Relaxed structures: amorphous SiO2/HfO2 with an oxide layer of 75% Ra and 25% Ce

Each slab has the added oxide between SiO2 below and HfO2 above. Learned potentials melted, quenched and relaxed it. DFT then relaxed only its middle, for up to 12 steps.

A slab (Ce2Hf24O106Ra6Si24), relaxed in r2SCAN:
162
Lattice="10.5 0 0 0 10.5 0 0 0 30" pbc="T T F"
O 7.549 8.555 5.272
O 10.416 8.448 5.409
O 9.002 6.321 5.453
O 5.518 10.246 5.616
O 6.22 2.295 5.803
Si 8.935 7.883 5.813
O 3.552 1.296 5.913
O 8.865 1.651 5.997
O 2.268 9.375 6.025
O 0.997 1.225 6.142
O 2.024 6.709 6.066
O 0.493 4.634 6.212
Si 5.123 1.172 6.294
O 8.237 4.099 6.263
Si 1.264 8.144 6.312
Si 6.49 9.203 6.351
Si 2.34 0.419 6.548
Si 7.66 2.62 6.516
Si 9.44 5.14 6.481
Si 1.809 5.321 6.932
Si 10.136 1.412 6.967
O 3.163 4.462 7.234
O 5.609 8.139 7.206
O 8.773 8.165 7.421
O 7.305 10.165 7.399
O 9.89 0.076 7.845
O 5.156 1.197 7.931
O 0.75 8.021 7.862
O 10.246 2.674 7.995
O 9.471 5.821 7.959
O 7.465 2.416 8.12
Si 8.641 9.618 8.123
O 2.434 0.303 8.157
O 1.423 5.681 8.485
O 5.323 3.706 8.632
Si 4.047 4.688 8.626
O 4.529 6.225 8.638
Si 0.167 6.698 8.658
Si 5.025 7.752 8.682
Si 6.013 2.256 8.829
O 3.753 8.69 9.099
Si 2.85 10.007 9.536
Si 10.133 2.699 9.628
O 6.25 7.989 9.657
O 8.613 9.246 9.738
O 9.147 1.506 10.146
O 10.225 7.066 10.128
O 9.569 4.104 10.249
O 3.567 4.689 10.244
O 1.345 9.535 10.16
O 6.247 1.645 10.306
O 1.06 2.475 10.423
O 3.52 0.326 10.694
Si 9.136 8.027 10.766
Si 6.356 7.702 11.244
Ce 7.718 0.526 11.306
O 7.911 7.205 11.377
Si 3.868 5.689 11.521
O 5.339 6.477 11.55
O 2.77 6.908 11.612
Si 0.844 9.695 11.671
Si 9.219 4.186 11.844
O 9.907 8.879 11.915
O 6.395 9.176 11.932
Si 0.973 2.178 12.028
O 7.663 3.706 11.981
O 0.399 0.654 12.214
O 10.198 3.069 12.604
O 9.563 5.568 12.57
O 1.92 9.149 12.729
O 2.218 2.335 13.02
O 3.706 4.941 12.954
Si 2.626 7.691 13.045
Ra 4.385 0.092 13.07
O 7.604 1.447 13.247
Si 6.978 2.991 13.296
O 5.39 2.787 13.356
O 3.963 8.023 13.816
O 1.557 6.947 14.007
Hf 10.166 6.543 14.17
Ce 3.574 3.423 14.444
O 7.588 3.798 14.539
O 9.156 8.047 14.976
Ra 9.515 1.946 15.296
O 10.473 5.233 15.492
O 6.213 9.451 15.583
O 4.031 1.303 15.977
O 4.784 4.17 16.059
O 6.912 6.232 16.056
Hf 7.553 8.092 16.09
Ra 4.074 6.995 16.239
O 1.975 3.29 16.34
O 6.956 1.925 16.415
Hf 6.849 4.185 16.422
Hf 5.658 0.532 16.793
O 8.812 3.816 16.948
Hf 0.713 4.721 17.245
O 2.078 5.982 17.633
Hf 3.221 2.362 17.694
O 7.817 8.898 17.876
O 5.03 9.584 18.235
O 5.08 1.85 18.434
O 6.778 4.331 18.539
O 2.153 1.111 18.643
O 0.141 2.906 18.605
O 5.705 6.785 18.553
O 9.96 5.491 18.683
Hf 8.752 3.65 18.935
Hf 6.305 8.475 19.233
O 2.931 3.487 19.377
O 7.887 1.962 19.619
Hf 6.014 2.334 20.123
O 8.082 7.31 20.12
Ra 9.202 10.077 20.137
Hf 1.306 2.58 20.167
Hf 6.605 5.735 20.171
Ra 2.971 5.927 20.317
Ra 3.082 9.82 20.38
Hf 9.748 6.205 20.53
O 8.281 4.705 20.615
O 5.712 0.62 20.941
O 0.628 4.358 20.947
O 0.581 7.635 20.903
O 5.606 7.585 20.937
O 0.804 0.817 20.974
O 5.56 4.207 20.95
O 4.349 2.488 22.638
O 9.601 2.492 22.628
O 4.351 5.985 22.637
O 9.602 5.984 22.628
O 4.354 9.485 22.636
O 9.605 9.484 22.628
O 1.629 2.48 22.83
O 6.876 2.484 22.833
O 1.629 5.98 22.832
O 6.878 5.983 22.834
O 1.632 9.481 22.827
O 6.879 9.483 22.829
Hf 0.519 0.729 23.112
Hf 5.766 0.732 23.122
Hf 0.516 4.23 23.115
Hf 5.764 4.234 23.123
Hf 0.519 7.729 23.113
Hf 5.767 7.733 23.121
Hf 3.1 2.479 24.222
Hf 8.354 2.483 24.215
Hf 3.101 5.979 24.222
Hf 8.355 5.981 24.217
Hf 3.101 9.479 24.219
Hf 8.355 9.482 24.213
O 1.955 0.728 24.643
O 4.397 0.733 24.593
O 7.21 0.732 24.643
O 9.649 0.735 24.582
O 1.954 4.228 24.645
O 4.395 4.234 24.596
O 7.207 4.233 24.646
O 9.648 4.235 24.589
O 1.955 7.731 24.643
O 4.397 7.732 24.593
O 7.209 7.734 24.644
O 9.649 7.732 24.584

A slab (Ce2Hf24O106Ra6Si24), relaxed in r2SCAN:
162
Lattice="10.5 0 0 0 10.5 0 0 0 30" pbc="T T F"
O 6.747 2.186 5.35
O 5.884 4.93 5.263
O 7.482 9.965 5.416
O 4.007 6.961 5.548
O 6.456 7.503 5.561
O 4.28 2.982 5.712
O 2.395 1.121 5.832
O 2.08 8.963 5.756
Si 5.82 3.424 5.919
O 1.711 3.65 5.916
O 1.597 6.34 5.885
Si 5.43 6.338 5.991
Si 7.099 0.85 6.216
Si 2.645 7.499 6.237
Si 7.484 8.54 6.228
O 9.919 5.189 6.335
O 8.898 7.745 6.274
Si 2.865 2.581 6.353
Si 1.023 4.974 6.527
Si 1.762 10.338 6.586
O 0.201 0.15 6.916
O 5.765 0.5 7.116
O 8.332 1.097 7.236
Si 9.241 6.435 7.164
O 6.34 3.605 7.46
O 5.428 6.012 7.606
O 2.886 7.628 7.842
O 7.07 8.876 7.776
O 7.943 5.783 7.856
Si 9.657 0.679 8.046
O 3.097 2.569 7.952
O 2.472 10.2 8.03
O 1.308 4.886 8.129
Si 6.574 5.019 8.243
O 10.321 6.966 8.286
Si 6.027 9.979 8.366
O 10.076 2.051 8.841
Si 3.154 8.936 8.764
O 4.735 9.194 8.894
Si 0.521 5.777 9.233
O 9.283 10.092 9.215
Si 3.132 3.052 9.52
O 6.727 0.198 9.607
O 6.236 4.771 9.79
O 10.197 4.521 9.904
O 4.616 2.541 10.001
Si 0.123 2.932 10.077
O 3.165 4.592 10.091
O 1.718 2.553 10.187
O 2.886 8.698 10.31
Si 8.035 9.972 10.294
O 1.415 6.439 10.399
Si 5.828 3.423 10.696
O 7.548 8.504 10.698
O 7.228 2.602 10.775
Ce 5.449 7.739 11.079
Si 2.468 5.487 11.269
O 9.851 2.458 11.411
O 8.37 0.361 11.62
Si 8.343 1.985 11.775
O 5.339 3.894 12.126
O 3.62 6.312 12.055
O 1.477 4.733 12.319
O 6.406 6.508 12.254
Ra 2.023 8.71 12.705
O 4.905 8.998 12.698
O 8.009 2.403 13.288
O 9.521 4.565 13.554
Si 0.543 5.182 13.616
Hf 5.286 5.265 13.553
O 0.472 6.777 13.753
Si 8.35 3.658 14.296
Si 5.03 8.769 14.338
O 7.048 4.664 14.403
O 5.191 7.105 14.541
O 3.883 4.373 14.607
Ra 8.243 7.201 14.569
O 1.227 4.407 14.863
O 3.621 9.244 15.023
O 6.322 9.405 15.063
Si 2.653 4.492 15.635
O 8.776 2.987 15.685
O 9.641 5.712 16.343
O 2.745 5.805 16.562
Ra 7.778 0.339 16.812
O 2.562 3.361 16.793
Ra 3.606 0.927 17.12
Ra 4.803 7.616 17.244
O 8.549 8.196 17.193
Ra 0.908 7.611 17.286
Ce 9.83 4.092 17.424
O 4.975 4.505 17.788
O 5.661 10.039 18.311
Hf 3.065 4.592 18.432
O 0.286 2.399 18.485
O 7.941 3.398 18.616
O 2.411 9.631 18.629
O 1.03 5.255 18.754
O 6.445 6.628 19.039
Hf 8.195 7.645 19.034
O 9.09 5.882 19.147
O 3.275 6.521 19.1
Hf 6.344 4.629 19.187
O 8.161 9.835 19.263
O 2.899 2.755 19.487
O 5.946 2.526 19.744
Hf 6.071 9.878 20.212
Hf 0.868 2.545 20.342
O 9.977 8.044 20.277
Hf 8.127 2.645 20.489
O 4.533 4.68 20.454
Hf 0.099 5.762 20.48
O 4.592 8.438 20.52
Hf 2.835 9.677 20.479
O 4.393 0.548 20.674
O 9.719 1.218 20.692
O 9.795 3.896 20.665
Hf 4.394 2.575 20.845
Hf 3.896 6.611 20.907
Hf 9.143 9.788 20.974
O 1.821 0.855 21.133
O 7.183 4.321 21.141
O 7.358 8.373 21.05
O 7.257 0.809 21.189
O 1.73 4.504 21.153
O 2.144 7.804 21.154
O 0.4 2.685 22.742
O 5.651 2.685 22.736
O 0.402 6.184 22.732
O 5.653 6.186 22.73
O 0.403 9.698 22.732
O 5.655 9.695 22.734
O 2.924 2.684 22.936
O 8.175 2.689 22.939
O 2.924 6.182 22.921
O 8.175 6.19 22.927
O 2.928 9.688 22.923
O 8.178 9.692 22.93
Hf 1.808 0.935 23.222
Hf 7.06 0.939 23.224
Hf 1.808 4.433 23.221
Hf 7.06 4.438 23.219
Hf 1.812 7.936 23.209
Hf 7.063 7.94 23.218
Hf 4.395 2.683 24.319
Hf 9.644 2.688 24.326
Hf 4.393 6.183 24.309
Hf 9.644 6.188 24.314
Hf 4.394 9.685 24.314
Hf 9.647 9.689 24.317
O 0.436 0.935 24.696
O 3.244 0.931 24.748
O 5.684 0.937 24.693
O 0.434 4.44 24.693
O 3.245 4.438 24.745
O 5.684 4.437 24.686
O 8.494 4.443 24.747
O 0.436 7.94 24.677
O 3.245 7.933 24.735
O 5.683 7.936 24.681
O 8.497 7.939 24.745
O 8.496 0.938 24.753

A slab (Ce2Hf24O106Ra6Si24), relaxed in r2SCAN:
162
Lattice="10.5 0 0 0 10.5 0 0 0 30" pbc="T T F"
O 0.84 8.941 5.208
O 9.098 7.178 5.45
O 5.346 7.885 5.527
O 3.725 9.862 5.471
O 8.989 4.465 5.712
O 6.382 10.398 5.661
O 1.665 0.791 5.774
O 8.192 1.866 5.867
O 2.261 3.598 5.939
O 4.191 5.452 5.903
O 6.791 5.821 5.927
Si 2.143 9.735 5.912
Si 9.937 8.491 5.987
Si 5.168 9.394 6.094
O 8.937 9.77 6.076
Si 8.383 5.905 6.197
Si 5.375 6.476 6.325
Si 7.77 0.373 6.375
Si 1.586 2.216 6.537
Si 9.028 3.075 6.564
O 0.037 2.566 6.743
Si 2.922 4.879 6.731
O 1.899 6.135 6.97
O 2.336 8.826 7.273
O 10.449 7.977 7.441
Si 1.474 7.513 7.749
O 5.347 9.317 7.723
O 8.534 5.994 7.822
O 2.355 1.893 7.923
O 5.153 6.781 7.922
O 7.542 0.557 7.971
O 8.458 3.424 8.062
O 3.437 4.273 8.162
Si 5.214 8.133 8.838
Si 8.52 4.809 8.932
Si 2.932 2.97 8.976
Si 8.458 0.67 9.317
O 9.994 1.263 9.263
O 1.607 7.289 9.332
O 10.041 5.051 9.643
O 6.585 8.118 9.669
O 1.575 3.33 9.754
O 3.902 8.396 9.774
O 1.473 9.802 9.774
O 4.079 2.403 9.941
O 9.132 9.735 9.917
O 7.511 5.219 10.094
Ce 8.548 7.549 10.124
Si 0.177 0.119 10.317
Si 2.319 8.44 10.332
O 7.469 1.353 10.377
Si 0.591 4.229 10.623
Si 4.295 2.743 11.506
O 10.183 3.34 11.589
O 1.642 5.067 11.573
O 0.189 0.475 11.819
O 4.423 4.397 11.767
Si 7.091 1.558 11.939
O 2.061 8.185 11.854
O 8.046 7.247 12
O 5.489 1.85 12.051
O 2.877 2.717 12.342
O 7.749 2.971 12.431
Si 2.854 4.414 12.501
Ce 6.891 5.475 12.536
O 7.543 0.28 12.764
Si 9.265 3.472 12.918
O 8.916 5.023 13.226
O 2.762 4.978 13.935
O 5.77 6.409 13.952
Ra 1.441 0.715 14.084
O 9.907 2.702 14.13
Ra 0.828 6.816 14.073
Si 7.782 0.153 14.405
O 9.315 10.485 14.845
O 6.82 9.45 14.902
O 7.287 1.57 15.021
Hf 6.169 7.704 15.468
O 4.362 1.903 15.891
O 2.358 7.165 15.948
Hf 9.121 2.312 16.056
O 7.747 6.857 16.055
O 7.282 3.763 16.345
Ra 4.015 4.846 16.332
O 3.13 9.902 16.293
O 0.46 1.488 16.579
Si 3.839 0.723 16.901
Hf 6.29 1.981 16.967
O 1.842 3.758 17.012
O 9.707 3.947 16.958
O 4.997 7.499 17.008
Ra 9.457 9.147 17.295
Hf 8.211 5.333 17.366
O 10.035 6.38 17.436
O 8.128 1.324 17.507
Hf 2.895 8.19 17.531
Si 1.413 2.307 17.643
O 5.204 0.401 17.712
O 2.742 1.398 17.946
Hf 0.617 4.917 18.308
O 6.468 5.714 18.459
O 1.322 8.906 18.541
O 5.745 2.997 18.573
O 2.385 6.09 18.552
O 7.32 8.765 18.804
O 0.656 2.797 18.961
Hf 5.746 7.589 19.144
O 4.101 8.672 19.146
O 8.969 4.958 19.31
Hf 5.615 4.447 19.933
O 9.654 10.058 19.952
Ra 8.854 2.117 20.147
O 4.71 6.281 20.303
Ra 4.206 0.949 20.431
O 3.726 3.934 20.421
O 0.774 5.017 20.471
Hf 2.818 5.762 20.531
Hf 0.865 9.092 20.453
Hf 8.013 9.125 20.669
O 9.703 7.633 20.757
Hf 9.467 5.771 21.021
O 6.921 7.445 21.072
O 1.682 0.2 21.181
O 6.958 0.231 21.151
O 6.973 3.932 21.194
O 1.827 7.428 21.219
O 3.031 2.112 22.81
O 8.279 2.123 22.802
O 3.033 5.618 22.808
O 8.283 5.609 22.801
O 3.029 9.114 22.809
O 8.277 9.111 22.801
O 0.505 2.116 22.996
O 5.753 2.116 22.996
O 0.508 5.617 23.001
O 5.756 5.615 22.994
O 0.503 9.116 22.995
O 5.752 9.116 22.997
Hf 1.622 0.366 23.292
Hf 6.869 0.366 23.285
Hf 1.625 3.866 23.292
Hf 6.876 3.866 23.287
Hf 1.624 7.367 23.294
Hf 6.871 7.366 23.284
Hf 4.29 2.114 24.392
Hf 9.537 2.115 24.386
Hf 4.293 5.614 24.39
Hf 9.537 5.613 24.388
Hf 4.287 9.114 24.393
Hf 9.536 9.114 24.385
O 8.246 0.367 24.75
O 0.186 0.365 24.814
O 2.996 0.364 24.764
O 5.439 0.365 24.817
O 0.19 3.864 24.816
O 3.002 3.867 24.762
O 5.443 3.865 24.814
O 8.249 3.868 24.763
O 0.188 7.367 24.817
O 2.999 7.367 24.765
O 5.441 7.364 24.813
O 8.247 7.363 24.753

A slab (Ce2Hf24O106Ra6Si24), relaxed in r2SCAN:
162
Lattice="10.5 0 0 0 10.5 0 0 0 30" pbc="T T F"
O 9.739 0.756 5.218
O 1.187 9.284 5.348
O 9.006 8.667 5.546
O 8.738 3.546 5.645
O 8.251 6.157 5.63
Si 10.173 9.781 5.804
O 3.973 8.956 5.947
O 2.245 6.961 6.005
O 6.047 0.08 6.063
Si 9.345 2.083 6.129
O 5.645 2.652 6.155
O 3.972 4.904 6.154
O 6.487 8.022 6.216
Si 2.411 8.58 6.22
Si 8.047 7.609 6.343
Si 8.325 4.835 6.567
Si 5.438 9.182 6.623
O 3.032 2.526 6.673
O 0.265 2.458 6.795
Si 4.377 3.445 6.786
Si 6.451 1.424 6.867
Si 2.793 5.747 6.933
O 8.058 1.578 6.989
Si 1.647 2.975 7.427
O 1.712 4.614 7.405
O 6.914 4.845 7.414
O 10.213 9.863 7.425
O 9.506 5.06 7.679
O 2.159 9.079 7.756
O 8.411 7.379 7.952
O 3.34 6.514 8.246
O 4.755 3.789 8.347
O 0.404 7.352 8.349
O 5.422 9.258 8.266
O 5.941 1.275 8.4
Si 0.667 8.96 8.369
Si 9.608 6.411 8.578
Si 6.05 4.673 8.795
O 1.731 2.239 8.857
Si 5.687 10.472 9.23
O 5.661 6.154 9.308
Si 4.196 6.753 9.658
O 7.102 9.973 9.81
O 0.464 9.414 9.893
O 6.601 3.817 10.075
O 9.626 5.923 10.115
O 4.55 0.471 10.248
Si 1.211 2.355 10.379
O 4.443 8.255 10.369
O 10.493 1.327 10.688
O 0.898 3.894 10.707
O 8.948 3.515 10.928
O 3.604 5.978 10.975
Si 10.028 4.718 11.2
Si 10.422 10.27 11.153
O 2.423 1.816 11.348
Si 7.452 3.114 11.274
Si 7.415 10.371 11.307
O 7.281 1.479 11.437
Si 3.852 1.077 11.579
O 8.9 9.906 11.654
Si 4.697 8.91 11.854
O 6.219 9.558 12.152
O 3.658 10.099 12.333
O 0.793 9.954 12.438
O 4.669 2.099 12.463
Si 4.076 6.164 12.543
O 10.142 5.177 12.686
O 7.161 3.55 12.809
O 5.529 5.478 12.756
O 4.357 7.743 12.909
O 3.042 5.537 13.571
Si 6.328 4.531 13.809
Ce 3.165 3.29 13.867
Ce 1.774 10.03 14.308
Ra 6.424 1.07 14.544
O 2.983 1.24 14.593
O 5.305 3.623 14.727
O 7.244 5.18 14.933
Ra 9.999 4.737 15.272
O 2.183 3.743 15.524
O 2.285 8.672 15.697
O 0.272 0.044 15.947
O 8.313 2.517 16.078
O 10.261 7.311 16.387
Ra 7.596 7.571 16.593
O 7.517 10.357 16.599
Ra 3.063 6.141 16.682
Hf 6.741 3.775 16.804
O 5.648 1.929 16.99
Hf 0.717 8.768 17.144
Hf 9.184 1.048 17.251
Ra 2.635 1.662 17.338
O 8.292 5.082 17.299
O 5.457 5.286 17.348
Hf 6.137 0.301 18.217
O 0.022 2.206 18.171
O 2.046 8.116 18.41
O 4.234 9.984 18.401
O 10.197 9.938 18.482
O 6.841 8.916 18.71
O 7.843 1.249 18.826
O 3.731 3.65 18.939
O 6.929 3.715 18.911
O 0.054 4.662 19.147
Hf 8.612 5.205 19.24
Hf 5.196 5.098 19.377
O 4.027 6.735 19.489
O 9.061 7.094 19.472
Hf 3.752 8.721 19.853
O 5.477 1.382 20.018
O 6.798 6.156 20.019
O 1.88 1.421 20.075
Hf 0.311 2.918 20.148
Hf 7.267 2.375 20.441
Hf 7.397 8.062 20.381
Hf 0.131 10.287 20.41
Hf 3.656 2.483 20.536
Ra 1.246 6.5 20.487
O 9.537 1.387 20.655
O 8.814 3.84 20.87
O 5.465 8.942 20.936
O 1.996 9.261 20.889
O 2.02 3.827 21.013
O 5.413 3.779 21.003
O 9.026 9.226 21.001
O 0.221 2.567 22.61
O 3.746 2.568 22.612
O 7.234 2.565 22.615
O 0.236 7.818 22.608
O 3.755 7.819 22.605
O 7.245 7.816 22.61
O 0.238 5.093 22.808
O 3.743 5.094 22.808
O 7.239 5.096 22.814
O 0.236 10.345 22.801
O 3.741 10.347 22.799
O 7.239 10.347 22.807
Hf 1.988 3.987 23.092
Hf 5.491 3.981 23.101
Hf 8.985 3.981 23.098
Hf 1.99 9.236 23.085
Hf 5.492 9.232 23.089
Hf 8.987 9.231 23.091
Hf 0.233 1.318 24.192
Hf 3.738 1.317 24.193
Hf 7.236 1.318 24.2
Hf 0.242 6.57 24.194
Hf 3.746 6.572 24.193
Hf 7.244 6.572 24.2
O 1.986 0.177 24.61
O 5.483 0.172 24.616
O 8.988 0.172 24.618
O 1.98 2.617 24.559
O 5.485 2.615 24.578
O 8.979 2.615 24.576
O 1.992 5.43 24.616
O 5.491 5.426 24.625
O 8.995 5.425 24.622
O 1.996 7.87 24.557
O 5.496 7.869 24.568
O 8.992 7.867 24.57

A slab (Ce2Hf24O106Ra6Si24), relaxed in r2SCAN:
162
Lattice="10.5 0 0 0 10.5 0 0 0 30" pbc="T T F"
O 8.508 2.124 5.347
O 0.157 7.94 5.314
O 2.84 7.321 5.397
O 8 7.351 5.357
O 0.565 1.267 5.501
O 2.162 9.77 5.511
O 5.884 2.443 5.586
O 5.411 6.386 5.562
O 3.276 1.653 5.717
O 7.429 4.682 5.715
O 9.048 9.944 5.712
Si 1.643 8.293 5.894
Si 9.534 1 5.979
Si 7.337 3.072 6.02
Si 6.974 6.236 6.033
Si 9.2 8.319 5.963
Si 1.981 0.748 6.126
Si 3.934 6.487 6.256
Si 4.66 1.943 6.536
O 3.195 5.057 6.481
O 4.979 0.571 7.352
O 1.437 8.235 7.491
O 9.583 1.3 7.583
O 7.467 2.858 7.628
O 4.41 3.12 7.625
O 7.012 6.582 7.634
O 9.196 7.953 7.566
O 4.149 7.168 7.698
O 1.915 0.639 7.772
Si 3.121 4.091 7.769
O 1.792 3.168 7.901
O 7.395 0.229 8.198
Si 8.22 1.629 8.386
Si 5.835 0.018 8.605
Si 8.152 7.243 8.595
Si 1.863 1.843 8.863
O 5.309 9.061 9.016
O 3.254 4.91 9.141
Si 1.413 8.072 9.077
Si 4.402 7.731 9.166
O 8.956 6.112 9.422
O 1.004 6.545 9.398
O 2.926 8.196 9.742
O 5.652 1.086 9.828
O 3.154 1.871 9.831
O 10.397 4.118 9.797
O 7.569 8.122 9.81
O 0.638 1.703 9.881
O 8.548 2.131 9.877
O 0.455 9.092 9.907
O 5 6.525 10.098
Si 10.335 5.689 10.164
Si 9.983 2.702 10.407
O 5.104 3.664 10.435
Si 4.24 5.069 10.424
Si 4.59 2.098 10.529
Si 7.751 7.91 11.424
Si 10.474 9.398 11.463
O 0.146 5.92 11.716
O 9.885 0.361 11.754
O 3.427 5.255 11.786
O 9.222 8.435 11.799
O 9.834 2.841 12.017
O 7.699 6.401 12.04
O 4.581 1.704 12.097
O 6.55 8.769 12.082
Ce 2.111 7.081 12.233
O 1.232 9.14 12.421
O 4.013 8.193 12.912
Si 9.879 1.45 12.966
O 6.315 4.452 13.13
Ce 6.493 2.268 13.186
Si 5.549 8.457 13.353
Si 7.144 5.821 13.464
O 8.418 1.444 13.692
O 0.629 1.542 13.922
Ra 3.045 0.287 13.996
O 6.138 7.03 13.997
O 1.76 6.491 14.059
Ra 0.108 4.437 14.33
O 5.622 9.658 14.397
Ra 4.085 5.328 14.653
O 8.13 5.446 14.664
O 5.406 2.089 14.837
O 3.579 3.52 16.502
O 5.753 4.77 16.721
O 9.866 4.93 16.7
Ra 6.975 9.591 16.719
Hf 5.523 2.7 16.822
O 7.532 2.819 16.87
Hf 7.918 4.968 16.866
O 3.496 6.663 17.229
O 7.598 6.967 17.412
O 4.625 1.074 17.727
Ra 0.234 7.202 17.947
Hf 3.838 4.846 18.004
O 9.216 9.693 18.531
O 2.303 3.588 18.821
O 2.29 8.834 18.818
Ra 9.319 2.011 18.919
O 5.109 3.318 18.861
O 8.182 4.778 18.923
O 5.628 8.618 18.915
Hf 3.783 7.598 19.056
Hf 3.489 1.907 19.222
O 5.298 5.884 19.254
Hf 6.999 6.99 19.352
O 1.685 0.999 19.549
O 2.891 5.932 19.694
O 8.932 7.264 19.892
O 7.386 0.3 20.206
O 0.378 5.826 20.339
Hf 8.924 9.246 20.392
Hf 2.118 9.848 20.53
O 4.022 0.536 20.575
Hf 5.771 4.279 20.62
Hf 1.797 4.469 20.582
Hf 5.707 9.913 20.6
Hf 9.048 5.137 20.713
O 7.315 3.184 21.047
O 3.767 3.349 21.03
O 0.074 3.384 20.99
O 7.107 5.798 21.047
O 3.796 8.48 20.991
O 0.337 8.967 21.001
O 7.075 8.41 21.052
O 2.007 4.452 22.692
O 5.504 4.459 22.689
O 9.006 4.453 22.687
O 2.008 9.7 22.691
O 5.506 9.708 22.687
O 9.003 9.703 22.688
O 2.005 1.923 22.883
O 5.505 1.931 22.882
O 9.006 1.926 22.884
O 2.005 7.173 22.885
O 5.505 7.181 22.888
O 9.006 7.176 22.878
Hf 0.257 3.04 23.173
Hf 3.754 3.043 23.173
Hf 7.256 3.044 23.17
Hf 0.256 8.289 23.17
Hf 3.754 8.292 23.175
Hf 7.256 8.294 23.171
Hf 2.005 0.454 24.275
Hf 5.505 0.457 24.272
Hf 9.004 0.455 24.273
Hf 2.005 5.703 24.276
Hf 5.505 5.707 24.276
Hf 9.005 5.706 24.27
O 0.255 4.41 24.644
O 3.756 4.411 24.648
O 7.256 4.412 24.644
O 0.254 9.659 24.642
O 3.756 9.661 24.648
O 7.255 9.662 24.646
O 0.255 1.601 24.702
O 3.754 1.603 24.699
O 7.254 1.605 24.697
O 0.252 6.852 24.699
O 3.753 6.853 24.703
O 7.258 6.854 24.698

A slab (Ce2Hf24O106Ra6Si24), relaxed in r2SCAN:
162
Lattice="10.5 0 0 0 10.5 0 0 0 30" pbc="T T F"
O 2.934 7.616 5.077
O 2.021 5.082 5.231
O 2.283 10.496 5.445
O 10.009 3.853 5.596
O 4.697 5.555 5.635
Si 3.159 6.142 5.761
O 1.854 2.555 5.851
O 7.084 4.106 5.851
Si 1.091 3.98 6.029
Si 2.674 8.983 5.959
O 6.705 0.15 6.21
Si 2.622 1.268 6.429
O 4.266 1.364 6.417
Si 8.585 3.684 6.442
O 9.384 10.019 6.406
Si 6.032 5.204 6.525
O 4.204 9.258 6.536
Si 5.177 0.056 6.816
O 8.49 2.088 6.786
O 6.965 6.523 6.779
O 1.292 8.655 6.791
Si 8.154 0.487 6.937
O 9.471 7.399 7.009
Si 10.236 8.835 7.202
O 2.877 6.383 7.348
O 1.141 4.42 7.595
O 8.774 4.814 7.623
Si 8.352 6.4 7.641
O 2.164 1.002 7.989
O 5.543 4.683 7.999
Si 2.068 5.465 8.412
O 5.476 10.496 8.379
O 8.065 0.122 8.515
O 3.761 2.782 8.644
O 10.206 9.215 8.782
Si 4.584 4.09 9.153
O 1.153 6.704 9.219
O 8.038 6.722 9.206
Si 2.626 1.839 9.263
Si 6.727 10.245 9.356
O 3.22 5.008 9.476
O 1.274 2.481 9.848
Si 0.709 8.239 9.768
O 6.616 8.749 9.931
O 2.009 9.172 10.129
O 5.527 3.589 10.335
O 3.319 0.961 10.481
Si 7.151 7.3 10.45
O 6.79 0.813 10.582
O 9.354 1.896 10.981
O 5.973 6.315 10.959
Si 0.464 2.155 11.248
O 10.439 8.113 11.176
Si 2.373 10.305 11.243
Si 8.114 1.021 11.578
O 1.092 0.69 11.739
O 8.076 7.501 11.764
O 8.658 10.042 11.889
Ce 5.102 2.411 12.089
O 0.666 3.435 12.149
Si 9.251 8.55 12.206
O 4.343 4.637 12.437
O 3.302 9.72 12.411
Si 5.27 6.013 12.468
O 4.138 7.196 12.565
O 7.364 1.804 12.764
Ce 1.986 5.305 12.878
Ra 8.419 4.396 13.216
O 1.845 7.77 13.446
Si 3.32 8.365 13.363
O 6.325 5.943 13.636
O 0.178 5.668 13.69
O 4.655 1.709 13.761
O 9.58 8.512 13.752
O 2.172 4.108 14.473
O 4.172 8.714 14.719
Ra 6.667 0.24 15.1
Hf 0.387 7.919 15.243
O 6.957 3.239 15.531
O 9.637 3.301 15.541
Hf 0.499 4.814 15.666
O 1.826 6.555 15.738
O 1.886 9.458 15.689
O 9.694 6.302 15.968
Si 3.429 9.306 16.127
Ra 4.021 2.979 16.245
Si 8.271 2.939 16.438
O 4.198 0.165 16.532
O 8.346 1.357 16.803
Ra 6.959 6.17 16.826
O 10.152 8.822 16.828
O 1.712 4.331 17.151
Ra 0.716 1.019 17.299
O 3.609 8.143 17.32
Hf 2.611 6.086 17.538
O 8.285 3.904 17.748
O 4.457 5.133 17.728
O 0.957 6.682 18.585
O 7.933 8.228 18.581
Hf 9.957 8.118 18.705
O 2.534 2.428 19.02
O 10.234 2.901 19.345
O 10.249 10.057 19.28
Ra 7.93 0.726 19.404
Hf 3.917 8.52 19.424
O 6.86 5.264 19.525
O 3.161 6.438 19.469
O 2.534 10.047 19.48
O 5.205 10.055 19.584
Hf 8.896 4.413 19.702
O 9.15 6.391 19.724
O 5.471 7.248 19.732
Hf 3.868 1.187 19.834
Hf 4.815 5.159 19.847
O 5.227 3.072 20.039
Hf 7.363 7.218 20.342
Hf 1.245 3.014 20.684
O 0.476 8.112 20.731
Hf 1.504 6.395 20.759
O 2.775 4.554 21.005
Hf 0.871 10.095 21.022
O 0.136 4.782 21.105
O 2.369 1.283 21.241
O 7.69 9.026 21.172
O 3.211 7.992 21.259
O 8.019 3.833 21.396
O 10.25 1.247 21.465
O 4.929 1.107 21.561
Hf 6.056 3.112 21.956
O 5.206 5.099 21.973
O 7.24 1.418 22.174
Hf 6.186 9.953 22.205
O 7.736 6.49 22.404
O 5.673 7.942 22.744
O 2.146 9.751 22.742
O 1.781 3.107 22.867
O 2 6.366 22.882
O 10.156 9.726 22.866
Hf 3.357 1.114 23.004
Hf 8.996 4.794 23.122
O 10.042 6.585 23.12
Hf 8.963 0.972 23.156
O 4.405 2.933 23.157
Hf 3.3 4.727 23.181
Hf 3.588 8.151 23.191
O 9.651 2.89 23.361
O 4.584 10.075 23.429
Hf 8.659 8.094 23.527
O 7.656 9.888 23.525
O 7.087 4.307 23.901
Hf 6.213 6.171 23.98
O 4.218 6.318 24.242
Hf 0.964 9.824 24.455
Hf 0.788 2.939 24.561
Hf 0.903 6.477 24.581
O 2.176 1.156 24.667
O 10.172 0.974 24.849
O 2.257 8.203 24.821
O 2.169 4.582 24.89
O 10.193 4.765 24.902
O 7.489 7.298 24.932
O 10.23 8.235 25.006
